Relaxed surfaces of Al2IrLi (Fm-3m)

Miller indices refer to the conventional cell with roughly a = 6.0 Å. A slab's termination, or an adsorbate's site, needn't be the most stable one. Unless it was free, the lattice is the bulk crystal's, which may come from another functional.

A (110) slab (8 Al, 4 Ir and 4 Li atoms), relaxed in RPBE:
16
Lattice="4.2988 0 0 0 6.0794 0 0 0 20.7682" pbc="T T F"
Li 0 3.04 6.72
Al 2.149 1.395 7.246
Al 2.149 4.684 7.246
Ir 0 0 7.27
Al 0 1.527 9.254
Ir 2.149 3.04 9.318
Al 0 4.552 9.254
Li 2.149 0 9.444
Li 0 3.04 11.324
Ir 0 0 11.45
Al 2.149 1.513 11.514
Al 2.149 4.567 11.514
Al 0 1.645 13.522
Ir 2.149 3.04 13.498
Al 0 4.435 13.522
Li 2.149 0 14.048

A (110) slab with CO added as an adsorbate (16 Al, 1 C, 8 Ir, 8 Li and 1 O atoms), relaxed in RPBE with the first 16 atoms held:
34
Lattice="4.2988 6.0794 0 -4.2988 6.0794 0 0 0 20.7682" pbc="T T F"
Li 0 3.04 5.47
Li 0 9.119 5.47
Ir 0 0 6.02
Al -2.149 4.684 5.996
Al 2.149 4.684 5.996
Ir 0 6.079 6.02
Al -2.149 7.474 5.996
Al 2.149 7.474 5.996
Al 0 1.527 8.004
Al 0 4.552 8.004
Al 0 7.607 8.004
Al 0 10.632 8.004
Ir -2.149 3.04 8.068
Ir 2.149 3.04 8.068
Li -2.149 6.079 8.194
Li 2.149 6.079 8.194
Li -0.006 3.04 10.074
Li 0.004 9.119 10.073
Ir -0.001 0.001 10.189
Ir -0.001 6.079 10.189
Al -2.151 4.584 10.262
Al 2.148 4.557 10.319
Al -2.15 7.602 10.318
Al 2.148 7.575 10.262
Ir 2.146 9.12 12.217
Al -0.021 1.629 12.253
Al -0.02 4.451 12.253
Al 0.016 7.708 12.252
Al 0.014 10.53 12.252
Ir 2.146 3.039 12.511
Li -2.152 6.098 12.879
Li 2.147 6.06 12.885
C 2.144 3.036 14.413
O 2.143 3.035 15.579

A (110) slab with CO added as an adsorbate (16 Al, 1 C, 8 Ir, 8 Li and 1 O atoms), relaxed in RPBE with the first 16 atoms held:
34
Lattice="4.2988 6.0794 0 -4.2988 6.0794 0 0 0 20.7682" pbc="T T F"
Li 0 3.04 5.47
Li 0 9.119 5.47
Ir 0 0 6.02
Al -2.149 4.684 5.996
Al 2.149 4.684 5.996
Ir 0 6.079 6.02
Al -2.149 7.474 5.996
Al 2.149 7.474 5.996
Al 0 1.527 8.004
Al 0 4.552 8.004
Al 0 7.607 8.004
Al 0 10.632 8.004
Ir -2.149 3.04 8.068
Ir 2.149 3.04 8.068
Li -2.149 6.079 8.194
Li 2.149 6.079 8.194
Li -0.003 3.027 10.095
Li -0.003 9.106 10.095
Ir -4.292 6.08 10.155
Ir -0.014 6.08 10.155
Al -2.153 4.576 10.267
Al 2.145 4.591 10.331
Al 2.145 7.545 10.326
Al -2.153 7.591 10.337
Al -0.04 4.503 12.227
Al 0.029 10.582 12.227
Al -0.033 1.604 12.284
Al 0.022 7.683 12.283
Ir 2.143 9.126 12.26
Ir 2.143 3.113 12.47
Li -2.155 6.129 13.011
C 2.142 4.136 14.036
Li 2.143 6.843 14.133
O 2.142 4.958 14.915
